Relaxed structures: C2/c CaAl4O7(110) on P4/nmm BiOF(001)

2 cells of CaAl4O7(110) on 6 of BiOF(001), with [1-12] along [120]; the film is strained by +2.8% and −1.6% in the plane and −0.2% along its normal. The learned potential PET-MAD placed the film on the substrate, for up to three pairs of terminations. DFT then relaxed up to 6 Å on each side of the interface, with the rest of the substrate held and the rest of the film rigid, and the same atoms of each slab alone.

The interface (48 Al, 36 Bi, 12 Ca, 36 F and 120 O atoms), relaxed in r2SCAN+rVV10:
252
Lattice="3.7289 7.4578 0 -7.4578 7.4578 0 0 0 51.84" pbc="T T F"
F -1.728 3.902 6.545
F -5.457 7.631 6.545
F -1.728 7.631 6.545
F 2.001 7.631 6.545
F -5.457 11.36 6.545
F -1.728 11.36 6.545
Bi -0.102 1.746 7.369
Bi -3.831 5.475 7.369
Bi -0.102 5.475 7.369
Bi -3.831 9.204 7.369
Bi -0.102 9.204 7.369
Bi -3.831 12.933 7.369
O -0.016 3.707 8.677
O -1.885 5.576 8.678
O 1.844 5.576 8.678
O -3.744 7.436 8.677
O -0.016 7.436 8.677
O 3.713 7.436 8.677
O -5.614 9.305 8.678
O -1.885 9.305 8.678
O 1.844 9.305 8.678
O -3.744 11.164 8.677
O -0.016 11.164 8.677
O -1.885 13.034 8.678
Bi -1.91 3.669 9.965
Bi 1.819 3.669 9.965
Bi -5.639 7.398 9.965
Bi -1.91 7.398 9.965
Bi 1.819 7.398 9.965
Bi -1.91 11.127 9.965
F 0.049 1.938 10.839
F -3.68 5.666 10.839
F 0.049 5.666 10.839
F -3.68 9.395 10.839
F 0.049 9.395 10.839
F -3.68 13.124 10.839
F -1.864 3.729 12.719
F 1.864 3.729 12.719
F -5.593 7.458 12.719
F -1.864 7.458 12.719
F 1.864 7.458 12.719
F -1.864 11.187 12.719
Bi 0 1.864 13.569
Bi -3.729 5.593 13.569
Bi 0 5.593 13.569
Bi -3.729 9.322 13.569
Bi 0 9.322 13.569
Bi -3.729 13.051 13.569
O 0 0 14.866
O -1.864 1.864 14.866
O -3.729 3.729 14.866
O 0 3.729 14.866
O -5.593 5.593 14.866
O -1.864 5.593 14.866
O 1.864 5.593 14.866
O -3.729 7.458 14.866
O 0 7.458 14.866
O -5.593 9.322 14.866
O -1.864 9.322 14.866
O -3.729 11.187 14.866
Bi -1.864 3.729 16.163
Bi 1.864 3.729 16.163
Bi -5.593 7.458 16.163
Bi -1.864 7.458 16.163
Bi 1.864 7.458 16.163
Bi -1.864 11.187 16.163
F 0 1.864 17.013
F -3.729 5.593 17.013
F 0 5.593 17.013
F -3.729 9.322 17.013
F 0 9.322 17.013
F -3.729 13.051 17.013
F -2.196 11.234 18.835
F -1.708 3.759 18.933
F -1.627 7.29 18.877
F -5.923 7.383 18.856
F -5.539 11.195 18.946
F 1.919 7.373 18.973
Bi -3.607 5.506 19.676
Bi -3.764 9.481 19.714
Bi -3.723 13.172 19.688
Bi 0.031 5.482 19.849
Bi 0.086 9.256 19.811
Bi -0.021 1.934 19.935
O -5.556 5.603 20.843
O -3.656 7.439 20.838
O -0.02 11.162 20.943
O -1.841 5.543 21.047
O -1.878 9.329 20.968
O 0.012 7.435 21.146
O -5.529 9.33 21.137
O -3.758 11.21 21.116
O 0.012 0.025 21.182
O 0.069 3.714 21.219
O 1.84 9.254 21.164
O 1.868 5.62 21.291
Bi -5.486 7.355 22.237
Bi -1.928 7.397 22.156
Bi -1.84 11.251 22.218
Bi 1.856 7.48 22.435
Bi -5.557 11.232 22.489
Bi -2.078 3.871 22.87
F -3.646 5.552 23.002
F -0.302 9.681 23.314
F -3.18 13.205 23.309
F -0.02 1.954 23.45
F -0.431 5.319 23.479
F -2.697 9.46 23.735
O -5.388 8.065 24.676
O 0.179 7.82 24.79
Al -1.286 8.83 24.762
Al 0.513 1.286 24.972
O -2.469 4.106 25.051
O -4.777 11.748 25.101
O -2.411 7.569 25.368
O 3.057 7.565 25.384
Ca -3.098 13.117 25.616
Ca -0.964 5.805 25.711
Al -4.074 7.847 25.863
Al 1.432 7.817 26.012
O -1.152 10.107 25.98
O 0.639 2.578 26.106
Al -3.249 3.33 26.417
Al -5.183 10.778 26.454
O -3.968 9.442 26.707
O -4.759 6.524 26.774
O 1.592 9.419 26.806
O 0.828 6.541 26.991
Al -2.393 10.134 27.294
Al -0.58 2.689 27.396
O -2.86 11.799 27.541
O -0.999 4.361 27.585
O -3.734 4.023 27.963
O 1.852 3.961 28.05
Al -4.241 5.679 28.189
Al 1.373 5.614 28.315
O -0.02 1.784 28.74
O -1.868 9.251 28.683
O 2.958 6.343 28.79
O -2.655 6.38 28.751
Al -1.46 5.091 29.098
Al -3.294 12.512 29.077
O -5.43 5.785 29.542
O 0.153 5.741 29.619
Al -2.554 7.95 29.604
Al 3.037 7.921 29.623
Ca -5.665 10.08 29.986
Ca -0.072 10.08 29.986
O -4.19 8.218 30.187
O 1.403 8.218 30.187
O -1.994 4.089 30.391
O -3.859 11.547 30.391
Al -5.349 7.048 30.833
Al 0.244 7.048 30.833
O -6.987 7.681 30.923
O -1.394 7.681 30.923
O 0.323 3.018 31.833
O -1.542 10.475 31.833
Al -1.316 3.65 31.924
Al -3.18 11.108 31.924
O -4.67 6.61 32.366
O 0.923 6.61 32.366
O -2.475 2.48 32.57
O -4.339 9.938 32.57
Ca -2.865 8.077 32.77
Ca 2.729 8.077 32.77
Al -5.975 10.224 33.146
Al -0.382 10.224 33.146
O -1.206 4.922 33.183
O -3.071 12.38 33.183
Al -5.205 5.627 33.68
Al 0.388 5.627 33.68
O -3.998 4.342 33.983
O 1.596 4.342 33.983
O -6.667 8.923 34.053
O -1.073 8.923 34.053
Al -2.409 5.035 34.506
Al -4.273 12.493 34.506
O -2.878 6.705 34.722
O 2.716 6.705 34.722
O -5.67 6.347 35.206
O -0.077 6.347 35.206
Al -6.138 8.017 35.421
Al -0.545 8.017 35.421
O -1.88 4.13 35.875
O -4.549 8.71 35.945
O 1.044 8.71 35.945
O -3.745 11.587 35.875
Al -3.341 7.425 36.248
Al 2.252 7.425 36.248
O 0.118 0.672 36.745
O -1.747 8.13 36.745
Al -2.572 2.828 36.782
Al -4.437 10.286 36.782
Ca -0.09 4.975 37.157
Ca -1.954 12.433 37.157
O 1.385 3.114 37.358
O -0.479 10.572 37.358
O -3.877 6.442 37.562
O 1.716 6.442 37.562
Al 0.227 1.944 38.004
Al -1.638 9.402 38.004
O -1.412 2.577 38.094
O -3.277 10.035 38.094
O -1.559 5.371 39.004
O -3.424 12.829 39.004
Al -3.198 6.004 39.095
Al 2.395 6.004 39.095
O -6.553 8.963 39.537
O -0.959 8.963 39.537
O -4.357 4.834 39.741
O 1.236 4.834 39.741
Ca -2.882 2.973 39.942
Ca -4.747 10.43 39.942
Al -0.395 5.133 40.318
Al -2.26 12.591 40.318
O -3.104 7.276 40.354
O 2.489 7.276 40.354
Al -7.099 7.982 40.842
Al -1.506 7.982 40.842
O -1.088 3.847 41.246
O -5.889 6.705 41.158
O -0.295 6.705 41.158
O -2.953 11.305 41.246
Al -4.302 7.415 41.695
Al 1.291 7.415 41.695
O -4.798 9.087 41.882
O 0.796 9.087 41.882
O -0.142 1.254 42.345
O -2.006 8.712 42.345
Al -0.54 2.923 42.585
Al -2.404 10.381 42.585
O -3.789 6.496 43.062
O 1.804 6.496 43.062
O 1.004 3.629 43.231
O -0.86 11.087 43.231
Al -5.302 9.675 43.477
Al 0.291 9.675 43.477
O -1.778 2.979 43.92
O -3.643 10.437 43.92
Al -4.49 5.251 44.048
Al 1.103 5.251 44.048
Ca -1.952 7.448 44.343
Ca 3.642 7.448 44.343
O -0.54 5.502 44.605
O -2.404 12.96 44.605
O -5.821 8.629 44.688
O -0.227 8.629 44.688
Al -1.812 4.424 44.845
Al -3.677 11.882 44.845
O -3.258 5.136 45.297
O 2.335 5.136 45.297

The strained slab of C2/c CaAl4O7(110) alone (48 Al, 12 Ca and 84 O atoms), relaxed in r2SCAN+rVV10:
144
Lattice="3.7289 7.4578 0 -7.4578 7.4578 0 0 0 34.56" pbc="T T F"
O -5.312 7.932 6.947
O 0.281 7.932 6.947
Al -6.759 8.629 7.403
Al -1.165 8.629 7.403
O -2.707 4.38 7.546
O -4.571 11.838 7.546
O -2.44 7.554 7.629
O 3.153 7.554 7.629
Ca -1.044 5.616 7.922
Ca -2.909 13.074 7.922
Al -4.081 7.807 8.195
Al 1.512 7.807 8.195
O 0.674 2.615 8.325
O -1.19 10.073 8.325
Al -3.259 3.37 8.769
Al -5.124 10.828 8.769
O -3.973 9.421 9.026
O 1.62 9.421 9.026
O -4.771 6.556 9.182
O 0.823 6.556 9.182
Al -0.563 2.677 9.658
Al -2.427 10.135 9.658
O -0.96 4.345 9.902
O -2.825 11.803 9.902
O -3.76 3.968 10.357
O 1.833 3.968 10.357
Al -4.247 5.641 10.549
Al 1.346 5.641 10.549
O -0.006 1.749 10.993
O -1.87 9.207 10.993
O -2.661 6.351 11.082
O 2.932 6.351 11.082
Al -1.45 5.077 11.407
Al -3.314 12.535 11.407
O -5.444 5.778 11.89
O 0.15 5.778 11.89
Al -2.564 7.922 11.925
Al 3.029 7.922 11.926
Ca -5.671 10.082 12.302
Ca -0.078 10.082 12.302
O -4.196 8.22 12.502
O 1.397 8.22 12.502
O -2.001 4.091 12.706
O -3.865 11.549 12.706
Al -5.355 7.05 13.149
Al 0.238 7.05 13.149
O -6.994 7.683 13.239
O -1.4 7.683 13.239
O 0.317 3.02 14.149
O -1.548 10.478 14.149
Al -1.322 3.653 14.239
Al -3.187 11.11 14.239
O -4.676 6.612 14.681
O 0.917 6.612 14.681
O -2.481 2.483 14.886
O -4.345 9.94 14.886
Ca -2.871 8.079 15.086
Ca 2.723 8.079 15.086
O -1.212 4.924 15.498
Al -5.981 10.226 15.462
Al -0.388 10.226 15.462
O -3.077 12.382 15.498
Al -5.212 5.629 15.995
Al 0.382 5.629 15.995
O -4.004 4.344 16.298
O 1.59 4.344 16.298
O -6.673 8.925 16.369
O -1.079 8.925 16.369
Al -2.415 5.037 16.822
Al -4.279 12.495 16.822
O -2.884 6.707 17.038
O 2.709 6.708 17.038
O -5.676 6.349 17.521
O -0.083 6.349 17.521
Al -6.144 8.02 17.737
Al -0.551 8.02 17.737
O -1.887 4.132 18.19
O -3.751 11.589 18.19
O -4.555 8.712 18.261
O 1.038 8.712 18.261
Al -3.347 7.427 18.564
Al 2.246 7.427 18.564
O 0.111 0.674 19.061
Al -2.578 2.83 19.097
O -1.753 8.132 19.061
Al -4.443 10.288 19.097
Ca -0.096 4.977 19.473
Ca -1.96 12.435 19.473
O 1.379 3.116 19.674
O -0.485 10.574 19.674
O -3.883 6.445 19.878
O 1.71 6.445 19.878
Al 0.22 1.946 20.32
Al -1.644 9.404 20.32
O -1.418 2.579 20.41
O -3.283 10.037 20.41
O -1.566 5.373 21.32
O -3.43 12.831 21.32
Al -3.205 6.006 21.41
Al 2.389 6.006 21.41
O -6.559 8.965 21.853
O -0.965 8.965 21.853
O -4.363 4.836 22.057
O 1.23 4.836 22.057
Ca -2.889 2.975 22.258
Ca -4.753 10.433 22.258
Al -0.402 5.135 22.634
Al -2.266 12.593 22.634
O -3.111 7.278 22.67
O 2.483 7.278 22.67
Al -7.105 7.984 23.157
Al -1.512 7.984 23.157
O -5.895 6.707 23.474
O -0.302 6.707 23.474
O -1.094 3.849 23.561
O -2.959 11.307 23.561
Al -4.309 7.417 24.01
Al 1.285 7.417 24.01
O -4.804 9.089 24.198
O 0.789 9.089 24.198
O -0.148 1.256 24.66
O -2.012 8.714 24.66
Al -0.546 2.925 24.901
Al -2.411 10.383 24.901
O -3.795 6.498 25.378
O 1.798 6.498 25.378
O 0.998 3.631 25.546
O -0.866 11.089 25.546
Al -5.308 9.677 25.793
Al 0.285 9.677 25.793
O -1.785 2.982 26.235
O -3.649 10.439 26.235
Al -4.497 5.254 26.364
Al 1.097 5.254 26.364
Ca -1.958 7.451 26.659
Ca 3.635 7.451 26.659
O -0.546 5.504 26.921
O -2.41 12.962 26.921
O -5.827 8.632 27.004
O -0.233 8.632 27.004
Al -1.819 4.427 27.16
Al -3.683 11.884 27.16
O -3.265 5.139 27.613
O 2.329 5.138 27.613
